Relaxed surfaces of V3Cr3C (Fd-3m)

Miller indices refer to the conventional cell with roughly a = 10.9 Å. A slab's termination, or an adsorbate's site, needn't be the most stable one. Unless it was free, the lattice is the bulk crystal's, which may come from another functional.

A (111) slab (8 C, 24 Cr and 24 V atoms), relaxed in r2SCAN with the first 21 atoms held:
56
Lattice="7.68 0 0 -3.84 6.651 0 0 0 25.6717" pbc="T T F"
Cr 0 0 10.815
Cr 3.84 0 10.815
Cr -1.92 3.326 10.815
C 1.92 3.326 10.815
Cr 5.76 1.109 11.599
V 0.471 2.489 11.983
V 3.369 2.489 11.983
V 1.92 4.999 11.983
Cr 1.92 0.37 12.121
Cr -0.64 4.803 12.121
Cr 4.48 4.803 12.121
V 4.311 0.272 13.551
V 7.209 0.272 13.551
V 5.76 2.782 13.551
C 0 2.217 13.95
C 3.84 2.217 13.95
Cr -1.92 5.543 13.95
C 1.92 5.543 13.95
V 1.92 1.652 14.349
V 0.471 4.162 14.349
V 3.369 4.162 14.349
V 0.535 2.526 7.541
V 3.305 2.526 7.541
V 1.92 4.925 7.541
C 1.92 1.058 7.565
C -0.043 4.459 7.565
C 3.883 4.459 7.565
Cr 5.76 1.109 7.733
V -1.92 3.922 8.122
V -3.323 6.353 8.122
V -0.516 6.353 8.122
Cr -0.652 1.841 9.431
Cr 4.492 1.841 9.431
Cr 1.92 6.295 9.431
V 1.92 1.636 9.698
V 0.457 4.17 9.698
V 3.383 4.17 9.698
Cr -1.92 5.543 10.012
Cr -1.92 4.094 15.787
Cr -3.175 6.267 15.787
Cr -0.665 6.267 15.787
V -0.467 1.947 15.889
V 4.307 1.947 15.889
V 1.92 6.082 15.889
Cr 1.92 3.326 16.304
C 5.76 1.109 17.072
Cr 1.92 1.157 17.174
Cr 0.042 4.41 17.174
Cr 3.798 4.41 17.174
Cr -1.92 5.543 17.941
V 4.287 0.258 18.084
V 7.233 0.258 18.084
V 5.76 2.81 18.084
Cr 0.557 2.538 18.352
Cr 3.283 2.538 18.352
Cr 1.92 4.9 18.352

A (111) slab with Cl added as an adsorbate (8 C, 1 Cl, 24 Cr and 24 V atoms), relaxed in r2SCAN with the first 38 atoms held:
57
Lattice="7.68 0 0 -3.84 6.651 0 0 0 25.6717" pbc="T T F"
C 1.92 1.058 6.315
V 0.535 2.526 6.291
V 3.305 2.526 6.291
C -0.043 4.459 6.315
C 3.883 4.459 6.315
V 1.92 4.925 6.291
Cr 5.76 1.109 6.483
V -1.92 3.922 6.872
V -3.323 6.353 6.872
V -0.516 6.353 6.872
Cr -0.652 1.841 8.181
Cr 4.492 1.841 8.181
Cr 1.92 6.295 8.181
V 1.92 1.636 8.448
V 0.457 4.17 8.448
V 3.383 4.17 8.448
Cr -1.92 5.543 8.762
Cr 0 0 9.565
Cr 3.84 0 9.565
Cr -1.92 3.326 9.565
C 1.92 3.326 9.565
Cr 5.76 1.109 10.349
V 0.471 2.489 10.733
V 3.369 2.489 10.733
V 1.92 4.999 10.733
Cr 1.92 0.37 10.871
Cr -0.64 4.803 10.871
Cr 4.48 4.803 10.871
V 4.311 0.272 12.301
V 7.209 0.272 12.301
V 5.76 2.782 12.301
C 0 2.217 12.7
C 3.84 2.217 12.7
Cr -1.92 5.543 12.7
C 1.92 5.543 12.7
V 1.92 1.652 13.099
V 0.471 4.162 13.099
V 3.369 4.162 13.099
Cr -1.92 4.095 14.53
Cr -3.173 6.266 14.53
Cr -0.667 6.266 14.53
V -0.458 1.952 14.636
V 4.298 1.952 14.636
V 1.92 6.072 14.636
Cr 1.92 3.326 15.093
C 5.76 1.109 15.789
Cr 1.92 1.175 15.938
Cr 0.057 4.401 15.938
Cr 3.783 4.401 15.938
Cr -1.92 5.542 16.658
V 4.297 0.263 16.801
V 7.223 0.263 16.801
V 5.76 2.798 16.801
Cr 0.572 2.547 17.206
Cr 3.268 2.547 17.206
Cr 1.92 4.883 17.205
Cl 1.92 3.327 19.013

A (111) slab with Cl added as an adsorbate (8 C, 1 Cl, 24 Cr and 24 V atoms), relaxed in r2SCAN with the first 38 atoms held:
57
Lattice="7.68 0 0 -3.84 6.651 0 0 0 25.6717" pbc="T T F"
C 1.92 1.058 6.315
V 0.535 2.526 6.291
V 3.305 2.526 6.291
C -0.043 4.459 6.315
C 3.883 4.459 6.315
V 1.92 4.925 6.291
Cr 5.76 1.109 6.483
V -1.92 3.922 6.872
V -3.323 6.353 6.872
V -0.516 6.353 6.872
Cr -0.652 1.841 8.181
Cr 4.492 1.841 8.181
Cr 1.92 6.295 8.181
V 1.92 1.636 8.448
V 0.457 4.17 8.448
V 3.383 4.17 8.448
Cr -1.92 5.543 8.762
Cr 0 0 9.565
Cr 3.84 0 9.565
Cr -1.92 3.326 9.565
C 1.92 3.326 9.565
Cr 5.76 1.109 10.349
V 0.471 2.489 10.733
V 3.369 2.489 10.733
V 1.92 4.999 10.733
Cr 1.92 0.37 10.871
Cr -0.64 4.803 10.871
Cr 4.48 4.803 10.871
V 4.311 0.272 12.301
V 7.209 0.272 12.301
V 5.76 2.782 12.301
C 0 2.217 12.7
C 3.84 2.217 12.7
Cr -1.92 5.543 12.7
C 1.92 5.543 12.7
V 1.92 1.652 13.099
V 0.471 4.162 13.099
V 3.369 4.162 13.099
Cr -1.921 4.09 14.527
Cr -3.177 6.268 14.533
Cr -0.663 6.269 14.527
V -0.467 1.94 14.647
V 1.926 6.085 14.647
V 4.304 1.949 14.663
Cr 1.907 3.333 15.031
C 5.764 1.106 15.843
Cr 1.936 1.149 15.904
Cr 0.028 4.418 15.895
Cr 3.813 4.399 15.904
Cr -1.895 5.528 16.674
V 7.286 0.228 16.816
V 4.308 0.251 16.898
V 5.776 2.795 16.898
Cr 0.538 2.548 17.048
Cr 1.902 4.911 17.048
Cr 3.139 2.622 17.162
Cl 4.584 1.787 18.778

A (111) slab with OH added as an adsorbate (8 C, 24 Cr, 1 H, 1 O and 24 V atoms), relaxed in r2SCAN with the first 38 atoms held:
58
Lattice="7.68 0 0 -3.84 6.651 0 0 0 25.6717" pbc="T T F"
C 1.92 1.058 6.315
V 0.535 2.526 6.291
V 3.305 2.526 6.291
C -0.043 4.459 6.315
C 3.883 4.459 6.315
V 1.92 4.925 6.291
Cr 5.76 1.109 6.483
V -1.92 3.922 6.872
V -3.323 6.353 6.872
V -0.516 6.353 6.872
Cr -0.652 1.841 8.181
Cr 4.492 1.841 8.181
Cr 1.92 6.295 8.181
V 1.92 1.636 8.448
V 0.457 4.17 8.448
V 3.383 4.17 8.448
Cr -1.92 5.543 8.762
Cr 0 0 9.565
Cr 3.84 0 9.565
Cr -1.92 3.326 9.565
C 1.92 3.326 9.565
Cr 5.76 1.109 10.349
V 0.471 2.489 10.733
V 3.369 2.489 10.733
V 1.92 4.999 10.733
Cr 1.92 0.37 10.871
Cr -0.64 4.803 10.871
Cr 4.48 4.803 10.871
V 4.311 0.272 12.301
V 7.209 0.272 12.301
V 5.76 2.782 12.301
C 0 2.217 12.7
C 3.84 2.217 12.7
Cr -1.92 5.543 12.7
C 1.92 5.543 12.7
V 1.92 1.652 13.099
V 0.471 4.162 13.099
V 3.369 4.162 13.099
Cr -1.919 4.09 14.534
Cr -3.174 6.266 14.525
Cr -0.662 6.268 14.534
V -0.461 1.943 14.645
V 1.927 6.079 14.646
V 4.304 1.949 14.658
Cr 1.911 3.331 15.037
C 5.779 1.097 15.822
Cr 1.928 1.145 15.902
Cr 0.035 4.414 15.911
Cr 3.813 4.409 15.902
Cr -1.889 5.524 16.675
V 7.3 0.22 16.818
V 4.324 0.281 16.896
V 5.759 2.766 16.897
Cr 0.53 2.556 17.066
Cr 1.89 4.913 17.067
Cr 3.094 2.648 17.188
O 4.52 1.825 18.257
H 4.659 1.744 19.205

A (111) slab with OH added as an adsorbate (8 C, 24 Cr, 1 H, 1 O and 24 V atoms), relaxed in r2SCAN with the first 38 atoms held:
58
Lattice="7.68 0 0 -3.84 6.651 0 0 0 25.6717" pbc="T T F"
C 1.92 1.058 6.315
V 0.535 2.526 6.291
V 3.305 2.526 6.291
C -0.043 4.459 6.315
C 3.883 4.459 6.315
V 1.92 4.925 6.291
Cr 5.76 1.109 6.483
V -1.92 3.922 6.872
V -3.323 6.353 6.872
V -0.516 6.353 6.872
Cr -0.652 1.841 8.181
Cr 4.492 1.841 8.181
Cr 1.92 6.295 8.181
V 1.92 1.636 8.448
V 0.457 4.17 8.448
V 3.383 4.17 8.448
Cr -1.92 5.543 8.762
Cr 0 0 9.565
Cr 3.84 0 9.565
Cr -1.92 3.326 9.565
C 1.92 3.326 9.565
Cr 5.76 1.109 10.349
V 0.471 2.489 10.733
V 3.369 2.489 10.733
V 1.92 4.999 10.733
Cr 1.92 0.37 10.871
Cr -0.64 4.803 10.871
Cr 4.48 4.803 10.871
V 4.311 0.272 12.301
V 7.209 0.272 12.301
V 5.76 2.782 12.301
C 0 2.217 12.7
C 3.84 2.217 12.7
Cr -1.92 5.543 12.7
C 1.92 5.543 12.7
V 1.92 1.652 13.099
V 0.471 4.162 13.099
V 3.369 4.162 13.099
Cr -1.92 4.093 14.527
Cr -3.175 6.267 14.527
Cr -0.665 6.267 14.527
V -0.459 1.952 14.638
V 4.299 1.952 14.638
V 1.92 6.072 14.638
Cr 1.92 3.326 15.087
C 5.76 1.109 15.795
Cr 1.92 1.167 15.933
Cr 0.05 4.405 15.933
Cr 3.79 4.405 15.933
Cr -1.92 5.542 16.661
V 4.296 0.263 16.804
V 7.223 0.263 16.804
V 5.76 2.799 16.804
Cr 0.594 2.56 17.213
Cr 3.245 2.56 17.213
Cr 1.92 4.857 17.212
O 1.92 3.327 18.555
H 1.921 3.327 19.518

A (111) slab (8 C, 24 Cr and 24 V atoms), relaxed in HSE06+D4 with the first 38 atoms held:
56
Lattice="7.68 0 0 -3.84 6.651 0 0 0 25.6717" pbc="T T F"
C 1.92 1.058 6.315
V 0.535 2.526 6.291
V 3.305 2.526 6.291
C -0.043 4.459 6.315
C 3.883 4.459 6.315
V 1.92 4.925 6.291
Cr 5.76 1.109 6.483
V -1.92 3.922 6.872
V -3.323 6.353 6.872
V -0.516 6.353 6.872
Cr -0.652 1.841 8.181
Cr 4.492 1.841 8.181
Cr 1.92 6.295 8.181
V 1.92 1.636 8.448
V 0.457 4.17 8.448
V 3.383 4.17 8.448
Cr -1.92 5.543 8.762
Cr 0 0 9.565
Cr 3.84 0 9.565
Cr -1.92 3.326 9.565
C 1.92 3.326 9.565
Cr 5.76 1.109 10.349
V 0.471 2.489 10.733
V 3.369 2.489 10.733
V 1.92 4.999 10.733
Cr 1.92 0.37 10.871
Cr -0.64 4.803 10.871
Cr 4.48 4.803 10.871
V 4.311 0.272 12.301
V 7.209 0.272 12.301
V 5.76 2.782 12.301
C 0 2.217 12.7
C 3.84 2.217 12.7
Cr -1.92 5.543 12.7
C 1.92 5.543 12.7
V 1.92 1.652 13.099
V 0.471 4.162 13.099
V 3.369 4.162 13.099
Cr -1.92 4.085 14.481
Cr -3.182 6.271 14.481
Cr -0.658 6.271 14.481
V -0.481 1.939 14.613
V 4.321 1.939 14.613
V 1.92 6.098 14.613
Cr 1.92 3.326 14.962
C 5.76 1.109 15.796
Cr 1.92 1.155 15.826
Cr 0.04 4.411 15.826
Cr 3.8 4.411 15.826
Cr -1.92 5.543 16.623
V 4.272 0.249 16.776
V 7.248 0.249 16.776
V 5.76 2.827 16.776
Cr 0.524 2.52 16.932
Cr 3.316 2.52 16.932
Cr 1.92 4.937 16.932

A (111) slab with Cl added as an adsorbate (8 C, 1 Cl, 24 Cr and 24 V atoms), relaxed in HSE06+D4 with the first 38 atoms held:
57
Lattice="7.68 0 0 -3.84 6.651 0 0 0 25.6717" pbc="T T F"
C 1.92 1.058 6.315
V 0.535 2.526 6.291
V 3.305 2.526 6.291
C -0.043 4.459 6.315
C 3.883 4.459 6.315
V 1.92 4.925 6.291
Cr 5.76 1.109 6.483
V -1.92 3.922 6.872
V -3.323 6.353 6.872
V -0.516 6.353 6.872
Cr -0.652 1.841 8.181
Cr 4.492 1.841 8.181
Cr 1.92 6.295 8.181
V 1.92 1.636 8.448
V 0.457 4.17 8.448
V 3.383 4.17 8.448
Cr -1.92 5.543 8.762
Cr 0 0 9.565
Cr 3.84 0 9.565
Cr -1.92 3.326 9.565
C 1.92 3.326 9.565
Cr 5.76 1.109 10.349
V 0.471 2.489 10.733
V 3.369 2.489 10.733
V 1.92 4.999 10.733
Cr 1.92 0.37 10.871
Cr -0.64 4.803 10.871
Cr 4.48 4.803 10.871
V 4.311 0.272 12.301
V 7.209 0.272 12.301
V 5.76 2.782 12.301
C 0 2.217 12.7
C 3.84 2.217 12.7
Cr -1.92 5.543 12.7
C 1.92 5.543 12.7
V 1.92 1.652 13.099
V 0.471 4.162 13.099
V 3.369 4.162 13.099
Cr -1.919 4.089 14.464
Cr -3.189 6.275 14.5
Cr -0.66 6.268 14.464
V -0.473 1.939 14.621
V 4.335 1.931 14.611
V 1.924 6.091 14.621
Cr 1.922 3.325 14.958
C 5.768 1.104 15.796
Cr 1.948 1.167 15.832
Cr 0.013 4.427 15.802
Cr 3.804 4.38 15.832
Cr -1.876 5.517 16.611
V 7.288 0.226 16.724
V 4.275 0.267 16.829
V 5.746 2.816 16.829
Cr 0.504 2.508 16.897
Cr 1.92 4.961 16.897
Cr 3.163 2.608 17.084
Cl 4.612 1.771 18.69

A (111) slab with OH added as an adsorbate (8 C, 24 Cr, 1 H, 1 O and 24 V atoms), relaxed in HSE06+D4 with the first 38 atoms held:
58
Lattice="7.68 0 0 -3.84 6.651 0 0 0 25.6717" pbc="T T F"
C 1.92 1.058 6.315
V 0.535 2.526 6.291
V 3.305 2.526 6.291
C -0.043 4.459 6.315
C 3.883 4.459 6.315
V 1.92 4.925 6.291
Cr 5.76 1.109 6.483
V -1.92 3.922 6.872
V -3.323 6.353 6.872
V -0.516 6.353 6.872
Cr -0.652 1.841 8.181
Cr 4.492 1.841 8.181
Cr 1.92 6.295 8.181
V 1.92 1.636 8.448
V 0.457 4.17 8.448
V 3.383 4.17 8.448
Cr -1.92 5.543 8.762
Cr 0 0 9.565
Cr 3.84 0 9.565
Cr -1.92 3.326 9.565
C 1.92 3.326 9.565
Cr 5.76 1.109 10.349
V 0.471 2.489 10.733
V 3.369 2.489 10.733
V 1.92 4.999 10.733
Cr 1.92 0.37 10.871
Cr -0.64 4.803 10.871
Cr 4.48 4.803 10.871
V 4.311 0.272 12.301
V 7.209 0.272 12.301
V 5.76 2.782 12.301
C 0 2.217 12.7
C 3.84 2.217 12.7
Cr -1.92 5.543 12.7
C 1.92 5.543 12.7
V 1.92 1.652 13.099
V 0.471 4.162 13.099
V 3.369 4.162 13.099
Cr -1.919 4.087 14.471
Cr -3.18 6.27 14.486
Cr -0.659 6.269 14.471
V -0.467 1.939 14.622
V 4.339 1.929 14.606
V 1.928 6.086 14.622
Cr 1.921 3.325 14.962
C 5.782 1.096 15.78
Cr 1.939 1.17 15.834
Cr 0.019 4.423 15.81
Cr 3.797 4.387 15.835
Cr -1.873 5.515 16.607
V 7.305 0.216 16.731
V 4.285 0.295 16.826
V 5.728 2.793 16.826
Cr 0.486 2.505 16.903
Cr 1.912 4.977 16.904
Cr 3.123 2.631 17.098
O 4.541 1.813 18.181
H 4.677 1.734 19.126

A (110) slab (12 C, 36 Cr and 36 V atoms), relaxed in r2SCAN with the first 28 atoms held:
84
Lattice="7.68 0 0 0 10.8611 0 0 0 24.7998" pbc="T T F"
Cr 1.92 4.978 11.12
Cr 5.76 5.883 11.12
V 4.311 1.358 11.289
V 7.209 1.358 11.289
V 0.471 9.503 11.289
V 3.369 9.503 11.289
Cr 1.92 2.715 11.76
C 5.76 2.715 11.76
C 1.92 8.146 11.76
Cr 5.76 8.146 11.76
V 4.311 4.073 12.231
V 7.209 4.073 12.231
V 0.471 6.788 12.231
V 3.369 6.788 12.231
Cr 1.92 0.452 12.4
Cr 5.76 10.409 12.4
Cr 0 0 13.68
Cr 3.84 0 13.68
V 5.76 2.024 13.68
Cr 0.64 2.263 13.68
Cr 3.2 2.263 13.68
V 1.92 4.739 13.68
C 0 5.431 13.68
C 3.84 5.431 13.68
V 5.76 6.122 13.68
Cr 4.48 8.598 13.68
Cr 7.04 8.598 13.68
V 1.92 8.837 13.68
Cr 1.92 0.665 7.287
Cr 5.76 10.196 7.287
Cr 1.92 2.41 7.737
V 4.305 3.982 7.705
V 7.215 3.982 7.705
V 0.465 6.879 7.705
V 3.375 6.879 7.705
Cr 5.76 8.451 7.737
C 5.76 2.625 7.788
C 1.92 8.236 7.788
V 4.353 1.323 8.437
V 7.167 1.323 8.437
Cr 1.92 4.955 8.433
Cr 5.76 5.906 8.433
V 0.513 9.539 8.437
V 3.327 9.539 8.437
V 1.92 0.723 9.844
Cr 0.652 3.197 9.781
Cr 3.188 3.197 9.781
Cr 4.492 7.664 9.781
Cr 7.028 7.664 9.781
V 5.76 10.138 9.844
C 0 0 9.864
C 3.84 0 9.864
V 5.76 3.407 9.882
Cr 0 5.431 9.859
Cr 3.84 5.431 9.859
V 1.92 7.455 9.882
Cr 1.92 0.462 14.981
Cr 5.76 10.399 14.981
V 4.289 4.078 15.128
V 7.231 4.078 15.128
V 0.449 6.783 15.128
V 3.391 6.783 15.128
C 5.76 2.713 15.554
Cr 1.92 2.762 15.638
C 1.92 8.148 15.554
Cr 5.76 8.099 15.638
V 4.278 1.395 16.096
V 7.242 1.395 16.096
V 0.438 9.466 16.096
V 3.402 9.466 16.096
Cr 1.92 5.045 16.323
Cr 5.76 5.816 16.323
V 5.76 3.531 17.323
V 1.92 7.33 17.323
V 1.92 0.603 17.351
V 5.76 10.259 17.351
C 0 0 17.473
C 3.84 0 17.473
Cr 0.592 3.206 17.456
Cr 3.248 3.206 17.456
Cr 0 5.431 17.518
Cr 3.84 5.431 17.518
Cr 4.432 7.655 17.456
Cr 7.088 7.655 17.456

A (331) slab (20 C, 60 Cr and 60 V atoms), relaxed in r2SCAN with the first 56 atoms held:
140
Lattice="7.68 0 0 3.84 16.7381 0 0 0 27.0618" pbc="T T F"
V 5.76 1.97 11.323
Cr 0.64 2.203 11.268
Cr 3.2 2.203 11.268
V 4.311 12.441 11.312
V 7.209 12.441 11.312
V 3.369 6.94 11.64
V 8.151 6.94 11.64
Cr 0 0 11.788
Cr 3.84 0 11.788
C 1.92 8.369 11.788
Cr 5.76 8.369 11.788
V 3.369 9.799 11.935
V 8.151 9.799 11.935
V 4.311 4.297 12.263
V 7.209 4.297 12.263
Cr 8.32 14.536 12.307
Cr 10.88 14.536 12.307
V 5.76 14.768 12.252
Cr 1.92 0.734 12.93
Cr 5.76 6.313 12.929
V 9.6 12.125 12.875
Cr 1.92 3.083 13.033
C 5.76 3.083 13.033
C 3.84 11.452 13.033
C 7.68 11.452 13.033
Cr 1.92 5.433 13.137
Cr 9.6 16.591 13.137
V 5.76 10.779 13.192
V 4.311 1.87 13.803
V 7.209 1.87 13.803
V 1.92 8.136 13.815
Cr 4.48 8.369 13.76
Cr 7.04 8.369 13.76
V 4.311 13.106 14.132
V 7.209 13.106 14.132
Cr 3.84 6.167 14.279
Cr 7.68 6.167 14.279
C 5.76 14.536 14.279
Cr 9.6 14.536 14.279
V 4.311 15.965 14.426
V 7.209 15.965 14.426
V 5.76 4.197 14.744
Cr 3.2 3.964 14.798
Cr 8.32 3.964 14.798
V 3.369 10.463 14.755
V 8.151 10.463 14.755
V 1.92 1.554 15.366
Cr 5.76 6.901 15.421
Cr 9.6 12.48 15.421
C 3.84 0.881 15.525
C 7.68 0.881 15.525
Cr 5.76 9.25 15.525
C 9.6 9.25 15.525
Cr 1.92 6.02 15.629
Cr 5.76 11.599 15.629
V 5.76 0.208 15.684
V 3.38 8.626 7.585
V 8.14 8.626 7.585
Cr 5.76 5.359 7.908
Cr 9.6 10.553 7.915
Cr 5.76 7.168 7.978
C 1.92 7.355 7.98
Cr 5.76 9.811 8.142
C 3.816 15.943 8.126
C 7.703 15.943 8.126
Cr 1.92 4.022 8.171
V 5.76 16.498 8.157
V 9.6 15.305 8.344
Cr 3.105 12.826 8.683
Cr 8.415 12.826 8.683
V 3.339 6.239 8.897
V 8.181 6.239 8.897
V 5.76 12.427 9.015
Cr 1.92 2.432 9.14
V 4.33 0.812 9.229
V 7.19 0.812 9.229
C 5.76 2.255 9.162
Cr 3.825 10.636 9.219
Cr 7.695 10.636 9.219
V 4.33 3.651 9.48
V 7.19 3.651 9.48
Cr 4.5 8.385 9.78
Cr 7.02 8.385 9.78
V 9.6 8.61 9.816
V 4.283 14.877 9.778
V 7.236 14.877 9.778
Cr 1.92 0.217 10.412
V 5.76 5.962 10.398
Cr 9.6 11.28 10.403
Cr 9.6 13.602 10.507
C 5.76 13.677 10.529
C 3.844 5.278 10.575
C 7.676 5.278 10.575
Cr 9.6 16.018 10.647
V 1.92 4.591 10.704
Cr 5.76 10.407 10.668
V 3.366 8.034 16.271
V 8.154 8.034 16.271
V 5.76 14.305 16.287
Cr 8.348 14.548 16.285
Cr 10.852 14.548 16.285
V 4.29 2.541 16.618
V 7.23 2.541 16.618
C 5.76 3.977 16.724
Cr 1.92 3.955 16.846
Cr 3.849 12.369 16.772
Cr 7.671 12.369 16.772
V 4.275 5.373 16.928
V 7.244 5.373 16.928
V 9.6 10.407 17.161
V 4.305 16.668 17.249
V 7.215 16.668 17.249
Cr 4.506 10.108 17.348
Cr 7.014 10.108 17.348
V 5.76 7.641 17.787
Cr 1.92 1.921 18.021
C 5.76 15.402 17.993
V 1.92 6.426 18.068
Cr 9.6 13.069 18.061
Cr 9.6 15.51 18.122
Cr 5.76 1.135 18.158
C 3.878 6.932 18.177
C 7.642 6.932 18.177
Cr 5.76 12.157 18.223
V 5.76 3.619 18.637
V 4.255 14.26 18.64
V 7.265 14.26 18.64
Cr 3.263 4.063 18.679
Cr 8.257 4.063 18.679
V 3.25 8.688 18.846
V 8.27 8.688 18.846
Cr 5.76 10.147 19.173
V 3.348 11.461 19.182
V 8.172 11.461 19.182
Cr 3.836 1.795 19.25
Cr 7.684 1.795 19.25
C 9.6 10.097 19.407
V 5.76 16.611 19.526
Cr 8.203 16.429 19.684
Cr 10.996 16.429 19.684

A (311) slab (16 C, 48 Cr and 48 V atoms), relaxed in r2SCAN with the first 42 atoms held:
112
Lattice="7.68 0 0 -3.84 12.7358 0 0 0 27.659" pbc="T T F"
Cr 1.92 0.965 11.718
V 5.76 3.768 11.775
V 0.471 5.363 11.79
V 3.369 5.363 11.79
Cr -0.64 7.912 11.991
Cr 4.48 7.912 11.991
V 1.92 7.81 12.207
C 0 3.473 12.401
C 3.84 3.473 12.401
Cr -1.92 9.841 12.401
C 1.92 9.841 12.401
V 1.92 11.873 12.594
Cr -3.2 11.771 12.81
Cr -0.64 11.771 12.81
V -0.471 1.584 13.011
V 4.311 1.584 13.011
V 1.92 3.179 13.026
Cr 5.76 5.982 13.083
V 0.471 9.688 13.829
V 3.369 9.688 13.829
Cr 1.92 5.596 13.901
Cr 1.92 0.579 14.038
C 5.76 0.579 14.038
Cr 0 6.947 14.038
Cr 3.84 6.947 14.038
V -0.471 4.205 14.246
V 4.311 4.205 14.246
Cr -1.92 8.298 14.175
Cr 1.92 7.912 14.993
V -1.92 10.715 15.05
V 0.471 12.31 15.065
V 3.369 12.31 15.065
Cr 0.64 2.123 15.266
Cr 3.2 2.123 15.266
V 5.76 2.021 15.482
Cr 1.92 4.052 15.675
C 5.76 4.052 15.675
C 0 10.42 15.675
C 3.84 10.42 15.675
V 5.76 6.084 15.869
Cr 0.64 5.982 16.085
Cr 3.2 5.982 16.085
Cr 0.561 5.943 7.438
V 4.038 8.262 7.38
Cr 5.705 4.91 7.499
Cr 1.254 7.601 7.513
Cr 1.928 11.942 7.622
Cr 3.313 6.245 7.662
C -1.92 12.082 7.773
V 0.352 3.236 7.987
V 3.47 3.275 7.981
Cr -1.782 6.852 8.316
V -0.467 11.094 8.566
V 4.257 11.177 8.554
Cr 4.417 0.91 8.663
Cr 7.091 0.91 8.665
V 1.881 9.588 8.753
V 1.927 0.853 8.95
C -0.082 9.089 8.889
Cr 5.766 2.747 9.073
C 1.923 2.913 9.109
C 3.851 9.228 9.07
Cr 4.513 4.845 9.374
Cr -0.651 4.862 9.413
V 1.928 4.932 9.446
V 3.319 7.333 9.719
V 0.428 7.363 9.834
V -1.929 8.979 9.768
Cr 1.903 11.789 9.755
V 0.47 2.767 10.568
V 3.372 2.758 10.573
Cr -1.899 11.342 10.617
Cr 5.742 6.383 10.742
Cr 0.011 0.024 10.754
Cr 3.829 0.025 10.755
C 1.922 6.377 10.807
Cr 5.763 1.35 10.882
V 0.478 9.98 10.978
V 3.377 10.006 10.978
Cr 1.906 0.195 16.341
V -0.469 8.544 16.298
V 4.296 8.544 16.309
V 1.926 10.11 16.312
V -0.497 3.868 17.084
V 4.335 3.872 17.085
Cr 1.894 12.53 17.164
Cr -0.041 1.115 17.308
Cr 3.863 1.126 17.287
C -1.921 7.525 17.362
Cr 1.926 7.568 17.356
Cr 1.923 2.512 17.501
V -0.435 11.145 17.486
V 4.297 11.12 17.568
V 1.921 4.98 18.296
V -0.422 6.518 18.285
V 4.276 6.519 18.293
Cr 5.728 2.036 18.45
V -1.89 9.058 18.645
Cr 3.222 9.158 18.613
Cr 0.623 9.15 18.687
Cr 1.921 11.048 18.91
V 1.968 0.271 18.953
C -2.035 11.025 19.041
C 0.063 4.711 19.066
C 3.784 4.72 19.059
V 5.764 4.41 19.198
V 0.455 2.775 19.291
V 3.396 2.797 19.327
Cr 4.422 0.187 19.423
Cr 7.005 0.321 19.359
Cr 1.863 7.502 19.48
V -0.389 10.937 20.072
